Relaxed structures from a DFT study of F on O's site in amorphous In-Ga-Zn oxide (In:Ga:Zn = 2:2:1)

They can include metastable forms and reference structures, such as a clean host or a free molecule. Learned potentials proposed many of the starting structures, and made any amorphous part.

A periodic cell (FGa28In28O97Zn14, charge +1), relaxed in r2SCAN:
168
Lattice="13.0712 0 0 0 13.0712 0 0 0 13.0712" pbc="T T T"
O 1.308 3.917 0.132
O 12.755 6.288 0.058
O 7.369 12.634 0.206
Ga 1.514 5.796 0.352
O 7.771 7.228 0.432
Ga 11.112 10.43 0.391
O 1.472 11.989 0.403
Ga 7.379 5.427 0.485
O 8.797 4.209 0.595
In 10.849 5.119 0.573
O 3.403 5.478 0.649
O 7.155 10.082 0.781
In 10.997 0.97 0.953
O 12.47 9.36 1.044
O 11.601 3.259 1.139
In 6.095 8.363 1.077
Ga 1.067 10.339 1.107
O 10.239 11.913 1.074
O 4.377 9.877 1.207
O 6.518 1.925 1.279
In 5.718 11.552 1.253
O 4.29 0.008 1.365
O 3.951 3.037 1.355
Ga 4.863 1.637 2.024
Zn 4.589 4.803 2.024
In 12.649 7.574 2.01
O 6.53 5.096 2.094
O 1.209 6.334 2.191
O 10.928 6.439 2.244
O 9.386 1.279 2.324
In 8.136 2.885 2.263
In 8.686 12.362 2.424
O 1.996 9.557 2.547
O 0.052 11.277 2.681
O 12.138 1.082 2.753
In 12.727 3.096 2.785
O 5.202 8.055 2.907
Ga 3.83 9.421 2.984
O 6.77 12.021 3.07
O 1.525 3.602 3.37
Ga 0.188 12.877 3.473
Ga 1.986 5.404 3.555
O 9.364 4.417 3.737
O 3.787 5.406 3.667
O 4.413 1.537 3.807
Ga 10.007 6.183 3.759
O 1.847 0.501 3.858
Ga 0.812 10.071 3.889
O 7.007 3.035 4.018
O 12.739 8.63 4.029
O 4.452 11.062 3.969
Zn 3.597 12.788 4.03
In 7.207 5.096 4.117
Zn 2.651 2.301 4.201
O 8.358 6.914 4.154
O 9.804 12.142 4.171
Zn 10.822 0.706 4.398
O 11.993 3.691 4.639
In 4.539 7.059 4.675
O 3.333 8.718 4.7
Ga 6.135 11.591 4.815
Zn 5.963 1.851 5.082
O 12.508 0.018 5.188
Ga 10.235 3.579 5.2
O 1.35 5.674 5.239
F 7.657 10.457 5.217
O 10.851 6.871 5.269
O 1.382 10.988 5.315
O 9.753 1.867 5.48
O 5.88 5.673 5.521
Ga 11.766 8.491 5.542
Zn 0.516 3.828 5.737
O 6.249 0.074 5.796
In 8.713 7.955 5.918
O 10.209 9.444 5.857
In 3.328 10.436 5.939
In 9.466 11.373 5.999
In 1.301 0.052 6.111
O 1.905 2.386 6.104
O 3.369 12.668 6.154
O 6.698 8.091 6.415
O 5.405 10.759 6.601
O 4.947 2.495 6.681
O 9.943 4.613 6.688
O 4.053 7.02 6.942
In 2.094 5.968 7.084
In 11.377 6.078 7.213
Ga 5.866 6.589 7.17
O 12.446 7.955 7.219
Ga 3.242 2.704 7.393
O 0.057 4.856 7.368
In 9.537 1.588 7.542
Ga 6.378 9.538 7.535
In 4.949 12.98 7.549
O 9.299 12.567 7.613
Zn 6.097 3.619 7.687
O 2.538 9.827 7.721
O 9.229 7.153 7.844
O 11.607 2.019 7.905
O 7.958 2.941 7.872
O 8.098 9.942 8.107
O 2.875 4.331 8.155
O 0.991 13.013 8.174
O 6.65 5.418 8.264
In 8.752 4.972 8.445
In 3.53 8.357 8.695
Ga 12.558 0.741 8.838
O 3.487 1.531 8.806
In 12.374 3.713 8.941
O 2.092 6.887 8.931
O 5.585 8.51 8.889
Ga 12.482 8.806 8.877
Zn 8.083 11.749 9.031
Ga 9.062 8.598 9.056
O 6.536 13.035 9.078
O 10.967 5.337 9.171
O 4.079 11.863 9.184
O 0.078 10.423 9.282
In 2.027 11.171 9.258
O 10.724 9.254 9.365
Zn 7.274 1.743 9.479
O 5.778 3.123 9.613
O 9.299 1.664 9.74
Zn 1.984 1.121 9.901
O 0.276 2.082 9.98
In 2.343 5.146 10.085
O 11.667 12.863 10.076
Zn 11.384 10.892 10.24
O 12.95 7.848 10.43
Zn 4.317 2.236 10.521
O 0.386 4.669 10.503
O 8.334 4.657 10.456
O 2.836 9.29 10.507
Ga 5.343 12.058 10.522
O 8.159 8.238 10.645
O 9.293 11.75 10.637
Zn 6.263 8.829 10.704
O 6.69 10.767 10.699
Ga 10.059 0.341 10.769
Ga 6.597 4.161 10.866
O 1.678 12.539 10.891
In 11.928 6.1 11.024
O 3.774 4.213 11.258
Ga 1.468 8.245 11.282
O 5.228 0.646 11.543
In 9.339 3.159 11.541
O 7.316 2.496 11.634
O 11.228 4.003 11.679
O 2.23 6.607 11.754
O 2.764 1.832 11.891
In 13.015 2.92 12.013
O 12.092 11.134 12.072
O 4.346 11.3 12.062
Ga 0.255 12.474 12.101
O 6.11 5.271 12.22
Zn 4.33 6.244 12.227
O 10.217 6.519 12.17
O 5.013 8.182 12.177
In 8.18 10.966 12.239
O 9.853 1.273 12.326
Ga 9.031 7.858 12.254
Ga 3.682 9.601 12.399
In 3.172 12.967 12.627
Ga 6.666 1.144 12.668
O 9.704 9.519 12.689
O 12.707 1 12.752
Ga 3.085 3.474 12.876
O 1.896 9.183 12.869

A periodic cell (FGa28In28O97Zn14, charge +1), relaxed in HSE06:
168
Lattice="13.0712 0 0 0 13.0712 0 0 0 13.0712" pbc="T T T"
O 1.302 3.905 0.089
O 12.743 6.276 0.057
O 7.369 12.627 0.197
Ga 1.498 5.779 0.344
O 7.757 7.235 0.423
Ga 11.113 10.436 0.397
O 1.48 11.99 0.398
Ga 7.367 5.435 0.494
O 8.78 4.219 0.627
In 10.837 5.111 0.58
O 3.378 5.473 0.635
O 7.154 10.086 0.786
In 11.002 0.977 0.963
In 6.094 8.38 1.066
O 12.473 9.366 1.054
Ga 1.076 10.341 1.109
O 10.266 11.916 1.11
O 11.582 3.267 1.173
O 4.391 9.918 1.202
O 4.32 0.011 1.324
O 6.51 1.921 1.273
O 3.949 3.039 1.327
In 5.75 11.566 1.28
Ga 4.848 1.64 2.001
Zn 4.56 4.808 2.014
In 12.636 7.571 1.993
O 6.495 5.146 2.091
O 1.182 6.329 2.185
O 10.931 6.434 2.246
O 9.38 1.272 2.31
In 8.129 2.86 2.251
O 2.011 9.567 2.544
In 8.728 12.355 2.458
O 0.074 11.279 2.684
O 12.136 1.077 2.769
In 12.695 3.09 2.812
O 5.189 8.072 2.877
Ga 3.844 9.451 2.974
O 6.811 12.02 3.076
O 1.497 3.602 3.354
Ga 0.189 12.872 3.482
Ga 1.953 5.401 3.552
O 3.749 5.426 3.646
O 4.395 1.548 3.78
O 9.371 4.43 3.762
Ga 10.024 6.185 3.768
O 1.842 0.491 3.875
Ga 0.82 10.064 3.885
O 7.016 3.054 3.993
O 12.738 8.635 4.029
O 4.473 11.083 3.97
In 7.222 5.111 4.076
Zn 3.601 12.804 4.073
Zn 2.62 2.299 4.195
O 8.382 6.921 4.163
O 9.824 12.148 4.202
Zn 10.843 0.707 4.446
In 4.52 7.065 4.627
O 11.984 3.673 4.661
O 3.362 8.74 4.692
Ga 6.142 11.614 4.813
Zn 5.924 1.895 5.07
Ga 10.226 3.591 5.223
F 7.657 10.502 5.239
O 12.524 13.068 5.2
O 1.362 5.659 5.252
O 10.87 6.86 5.278
O 1.394 10.973 5.312
O 5.894 5.733 5.444
O 9.768 1.877 5.508
Ga 11.77 8.482 5.543
O 6.188 0.1 5.788
Zn 0.511 3.827 5.753
In 8.729 7.932 5.932
O 10.206 9.43 5.852
In 3.33 10.428 5.939
In 9.492 11.354 6.009
In 1.301 0.03 6.123
O 1.899 2.379 6.103
O 3.359 12.652 6.168
O 6.73 8.1 6.435
O 4.924 2.637 6.616
O 5.407 10.759 6.617
O 9.941 4.631 6.704
O 4.06 7.006 6.923
In 2.122 5.944 7.082
Ga 5.873 6.584 7.113
In 11.378 6.082 7.231
O 12.428 7.959 7.228
Ga 3.247 2.709 7.375
O 0.043 4.861 7.371
Ga 6.382 9.534 7.549
In 9.537 1.578 7.557
O 9.308 12.562 7.596
In 4.949 12.899 7.552
Zn 6.114 3.62 7.699
O 2.566 9.833 7.727
O 11.589 2.027 7.94
O 7.972 2.93 7.881
O 9.245 7.16 7.855
O 8.093 9.94 8.133
O 2.83 4.309 8.169
O 6.678 5.431 8.204
O 0.979 13.021 8.175
In 8.754 4.97 8.444
In 3.528 8.344 8.685
O 3.509 1.526 8.774
Ga 12.554 0.75 8.85
In 12.379 3.719 8.935
O 2.113 6.869 8.915
O 5.565 8.526 8.893
Ga 12.477 8.798 8.886
Zn 8.1 11.752 9.03
Ga 9.069 8.601 9.066
O 6.534 13.012 9.058
O 10.971 5.332 9.18
O 4.069 11.861 9.196
O 0.093 10.405 9.284
In 2.037 11.139 9.285
O 10.728 9.263 9.372
Zn 7.265 1.726 9.473
O 5.795 3.126 9.624
O 9.281 1.639 9.752
Zn 1.992 1.093 9.856
O 0.286 2.088 9.976
In 2.317 5.144 10.087
O 11.651 12.864 10.065
Zn 11.411 10.896 10.242
O 8.343 4.634 10.445
O 12.951 7.83 10.428
Zn 4.32 2.225 10.5
O 0.367 4.669 10.498
O 2.825 9.271 10.495
Ga 5.343 12.046 10.526
O 8.17 8.237 10.654
Zn 6.264 8.818 10.701
O 6.678 10.756 10.724
O 9.277 11.751 10.654
Ga 10.054 0.328 10.782
Ga 6.617 4.142 10.887
O 1.665 12.536 10.884
In 11.919 6.093 11.034
O 3.756 4.221 11.243
Ga 1.467 8.239 11.284
O 5.255 0.636 11.52
In 9.346 3.14 11.526
O 7.329 2.495 11.657
O 11.218 3.994 11.703
O 2.211 6.601 11.75
O 2.798 1.814 11.874
In 13.003 2.912 11.996
O 4.307 11.3 12.027
O 12.089 11.151 12.083
Ga 0.261 12.482 12.112
O 6.116 5.269 12.215
Zn 4.319 6.23 12.221
O 10.22 6.521 12.184
O 5.004 8.183 12.191
In 8.165 10.959 12.24
O 9.882 1.278 12.326
Ga 9.035 7.862 12.267
Ga 3.683 9.605 12.403
In 3.175 12.959 12.616
Ga 6.663 1.133 12.668
O 9.697 9.527 12.708
O 12.706 1.007 12.757
Ga 3.077 3.465 12.851
O 1.897 9.194 12.859

A periodic cell (FGa28In28O97Zn14, charge -1), relaxed in r2SCAN:
168
Lattice="13.0712 0 0 0 13.0712 0 0 0 13.0712" pbc="T T T"
O 1.295 3.909 0.116
O 12.736 6.26 0.076
O 7.314 12.645 0.086
Ga 1.5 5.782 0.353
Ga 11.102 10.408 0.406
O 1.407 11.998 0.392
Ga 7.363 5.424 0.486
O 7.763 7.229 0.453
O 8.779 4.202 0.589
In 10.844 5.112 0.624
O 3.405 5.442 0.636
In 10.961 0.98 0.94
O 7.219 10.138 0.893
In 6.132 8.41 1.12
O 12.466 9.345 1.056
Ga 1.054 10.349 1.129
O 10.2 11.892 1.055
O 6.485 1.965 1.228
O 11.561 3.246 1.179
O 4.423 9.895 1.217
In 5.713 11.606 1.181
O 4.245 0.025 1.331
O 3.926 3.027 1.372
Ga 4.858 1.622 2.017
Zn 4.583 4.793 2.04
O 6.519 5.1 2.096
In 12.663 7.563 2.062
O 1.244 6.336 2.173
O 9.344 1.263 2.287
In 8.11 2.876 2.255
O 10.923 6.455 2.286
In 8.707 12.327 2.476
O 2.052 9.658 2.553
O 12.109 1.034 2.72
O 0.012 11.255 2.708
In 12.716 3.033 2.802
O 5.197 8.054 2.917
Ga 3.864 9.457 3.004
O 6.713 12.321 2.954
O 1.519 3.601 3.334
Ga 0.193 12.875 3.461
Ga 1.979 5.399 3.556
O 9.386 4.468 3.746
O 3.78 5.426 3.666
O 1.85 0.532 3.767
O 4.409 1.533 3.798
Ga 10.031 6.259 3.848
Ga 0.819 10.075 3.915
O 7.009 3.064 4.014
O 12.971 8.488 4.023
O 4.497 11.105 3.979
Zn 3.548 12.778 4.032
In 7.242 5.132 4.128
Zn 2.647 2.308 4.178
O 8.36 6.935 4.2
O 9.752 12.071 4.231
Zn 10.798 0.587 4.494
O 11.991 3.667 4.634
In 4.54 7.067 4.704
O 3.369 8.752 4.718
Ga 6.173 11.76 4.673
F 7.387 10.429 4.889
Zn 5.926 1.904 5.081
O 12.565 0.133 5.171
Ga 10.229 3.568 5.179
O 1.34 5.641 5.236
O 1.529 11.084 5.213
O 10.942 7.024 5.285
O 9.731 1.86 5.44
O 5.878 5.67 5.526
Ga 12.037 8.536 5.622
Zn 0.499 3.807 5.737
O 6.213 0.125 5.805
In 8.644 8.304 5.808
In 3.389 10.456 5.963
In 9.767 10.945 5.982
In 1.314 0.045 6.12
O 1.89 2.372 6.084
O 11.689 10.213 6.06
O 3.383 12.714 6.171
O 6.593 8.111 6.433
O 4.898 2.654 6.597
O 9.928 4.623 6.648
O 5.359 10.796 6.797
O 3.993 6.973 6.955
In 1.967 5.991 7.116
In 11.294 6.123 7.214
Ga 5.84 6.586 7.18
O 13.059 4.836 7.337
O 12.629 7.785 7.309
Ga 3.227 2.731 7.366
In 9.485 1.46 7.476
O 9.354 12.435 7.465
Ga 6.322 9.506 7.619
In 4.969 12.875 7.574
Zn 6.097 3.626 7.666
O 2.515 9.826 7.718
O 7.948 2.901 7.833
O 9.21 7.125 7.822
O 11.552 1.975 7.886
O 2.771 4.323 8.16
O 0.971 12.988 8.181
O 6.621 5.413 8.284
O 7.991 9.888 8.292
In 8.732 4.975 8.396
In 3.492 8.333 8.688
Ga 12.512 0.708 8.813
O 3.486 1.545 8.769
In 12.335 3.69 8.9
O 5.534 8.417 8.946
Ga 12.497 8.771 8.872
Zn 8.166 11.761 8.904
O 2.053 6.882 8.976
Ga 9.045 8.524 9.058
O 6.559 12.982 9.094
O 10.946 5.306 9.177
O 10.719 9.202 9.335
In 2.018 11.136 9.292
O 4.04 11.888 9.256
O 0.093 10.363 9.382
Zn 7.259 1.727 9.452
O 5.766 3.109 9.59
O 9.273 1.601 9.695
Zn 1.963 1.08 9.809
O 0.255 2.061 9.93
In 2.326 5.132 10.098
O 11.662 12.831 10.085
Zn 11.352 10.844 10.23
O 8.337 4.635 10.414
Zn 4.279 2.239 10.496
O 0.368 4.637 10.486
O 12.919 7.831 10.48
O 2.828 9.274 10.525
O 9.277 11.711 10.606
Ga 5.342 12.04 10.565
O 8.153 8.173 10.67
Zn 6.261 8.777 10.721
Ga 10.034 0.306 10.751
Ga 6.594 4.167 10.825
O 6.612 10.704 10.828
O 1.643 12.55 10.887
In 11.909 6.064 11.033
O 3.776 4.204 11.251
Ga 1.447 8.242 11.301
O 5.185 0.666 11.516
In 9.339 3.154 11.519
O 7.312 2.509 11.599
O 11.227 3.977 11.704
O 2.216 6.601 11.773
O 2.717 1.852 11.881
In 13.037 2.902 11.963
O 12.047 11.12 12.07
O 4.292 11.319 12.097
Ga 0.199 12.469 12.072
O 6.121 5.281 12.19
Zn 4.335 6.253 12.245
O 10.201 6.478 12.194
O 5.01 8.176 12.229
In 8.183 10.951 12.241
O 9.831 1.259 12.295
Ga 9.03 7.828 12.268
Ga 3.681 9.597 12.426
Ga 6.632 1.172 12.624
In 3.106 12.988 12.615
O 12.67 1.004 12.723
O 9.701 9.492 12.688
Ga 3.082 3.478 12.883
O 1.892 9.184 12.889

A periodic cell (FGa28In28O97Zn14, charge -1), relaxed in HSE06:
168
Lattice="13.0712 0 0 0 13.0712 0 0 0 13.0712" pbc="T T T"
O 1.288 3.899 0.083
O 12.722 6.249 0.074
O 7.323 12.631 0.056
Ga 1.481 5.769 0.345
Ga 11.103 10.419 0.414
O 1.413 11.998 0.392
Ga 7.353 5.432 0.499
O 7.748 7.235 0.453
O 8.765 4.217 0.634
In 10.831 5.116 0.636
O 3.378 5.437 0.625
O 7.198 10.123 0.847
In 10.972 0.993 0.949
In 6.116 8.415 1.102
O 12.467 9.352 1.07
Ga 1.059 10.351 1.133
O 10.244 11.904 1.105
O 6.479 1.944 1.224
O 11.549 3.264 1.207
O 4.426 9.929 1.205
In 5.739 11.611 1.165
O 4.276 0.025 1.287
O 3.931 3.032 1.346
Ga 4.84 1.622 1.993
Zn 4.556 4.801 2.032
O 6.488 5.139 2.097
In 12.655 7.569 2.064
In 8.093 2.854 2.239
O 1.211 6.325 2.167
O 9.344 1.269 2.271
O 10.927 6.462 2.296
In 8.754 12.337 2.499
O 2.057 9.659 2.551
O 12.115 1.039 2.728
O 0.035 11.262 2.716
In 12.684 3.036 2.828
O 5.174 8.066 2.882
O 6.758 12.3 2.918
Ga 3.87 9.487 2.991
O 1.491 3.597 3.321
Ga 0.199 12.882 3.463
Ga 1.943 5.391 3.55
O 3.739 5.441 3.646
O 1.854 0.521 3.78
O 4.4 1.544 3.774
O 9.395 4.503 3.794
Ga 10.043 6.282 3.865
Ga 0.827 10.075 3.916
O 7.026 3.083 3.997
O 12.977 8.491 4.023
O 4.505 11.121 3.966
In 7.261 5.154 4.09
Zn 3.558 12.794 4.081
Zn 2.62 2.304 4.175
O 8.375 6.962 4.206
O 9.744 12.087 4.269
Zn 10.812 0.586 4.547
Ga 6.188 11.758 4.619
O 11.985 3.653 4.658
In 4.513 7.071 4.652
O 3.392 8.771 4.708
F 7.335 10.382 4.831
Zn 5.909 1.921 5.063
O 12.586 0.129 5.175
Ga 10.226 3.585 5.21
O 1.347 5.628 5.245
O 1.546 11.071 5.218
O 10.96 7.023 5.3
O 5.878 5.716 5.444
O 9.748 1.875 5.47
Ga 12.044 8.534 5.625
O 6.181 0.108 5.761
Zn 0.493 3.807 5.757
In 8.631 8.336 5.803
O 11.709 10.221 6.023
In 3.397 10.442 5.969
In 9.793 10.933 5.992
In 1.316 0.016 6.133
O 1.895 2.37 6.085
O 3.382 12.699 6.188
O 6.622 8.105 6.468
O 4.896 2.687 6.583
O 9.945 4.627 6.687
O 5.349 10.761 6.826
O 3.999 6.966 6.931
In 2.003 5.962 7.109
Ga 5.839 6.564 7.119
In 11.293 6.137 7.239
O 13.057 4.846 7.349
O 12.604 7.801 7.322
Ga 3.231 2.725 7.362
In 9.493 1.457 7.492
O 9.372 12.436 7.457
In 4.992 12.812 7.554
Zn 6.114 3.599 7.682
Ga 6.32 9.483 7.652
O 2.535 9.83 7.728
O 7.963 2.882 7.842
O 11.54 1.987 7.918
O 9.228 7.124 7.85
O 2.767 4.313 8.163
O 6.64 5.404 8.215
O 0.955 12.996 8.18
O 7.983 9.878 8.321
In 8.731 4.986 8.397
In 3.485 8.321 8.681
Ga 12.51 0.72 8.826
O 3.473 1.565 8.776
In 12.335 3.703 8.899
Ga 12.494 8.766 8.89
Zn 8.183 11.758 8.892
O 2.07 6.863 8.954
O 5.508 8.415 8.966
Ga 9.053 8.526 9.073
O 6.561 12.968 9.058
O 10.959 5.309 9.195
O 4.03 11.906 9.249
O 10.723 9.213 9.347
In 2.028 11.121 9.308
Zn 7.257 1.711 9.445
O 0.111 10.35 9.389
O 5.788 3.11 9.612
O 9.263 1.585 9.714
Zn 1.955 1.074 9.806
O 0.247 2.071 9.938
In 2.302 5.13 10.095
O 11.648 12.834 10.075
Zn 11.379 10.851 10.232
O 8.346 4.615 10.402
Zn 4.284 2.235 10.486
O 0.353 4.637 10.487
O 12.921 7.816 10.484
O 2.818 9.26 10.517
O 9.264 11.713 10.613
Ga 5.333 12.037 10.554
O 8.164 8.188 10.691
Zn 6.257 8.765 10.727
Ga 10.032 0.293 10.765
O 6.589 10.698 10.825
Ga 6.617 4.149 10.854
O 1.63 12.546 10.885
In 11.902 6.061 11.048
O 3.754 4.216 11.241
Ga 1.445 8.239 11.305
O 5.219 0.659 11.488
In 9.351 3.134 11.494
O 7.333 2.515 11.633
O 11.213 3.976 11.726
O 2.197 6.596 11.768
O 2.754 1.835 11.879
In 13.015 2.905 11.959
O 12.042 11.14 12.083
O 4.262 11.32 12.063
Ga 0.204 12.477 12.087
O 6.127 5.276 12.192
Zn 4.319 6.234 12.235
O 10.201 6.486 12.213
O 4.992 8.171 12.239
In 8.161 10.932 12.213
O 9.864 1.264 12.296
Ga 9.032 7.838 12.291
Ga 3.676 9.601 12.424
Ga 6.637 1.159 12.619
In 3.105 12.977 12.608
O 12.675 1.014 12.73
O 9.694 9.507 12.711
Ga 3.073 3.474 12.866
O 1.89 9.196 12.881
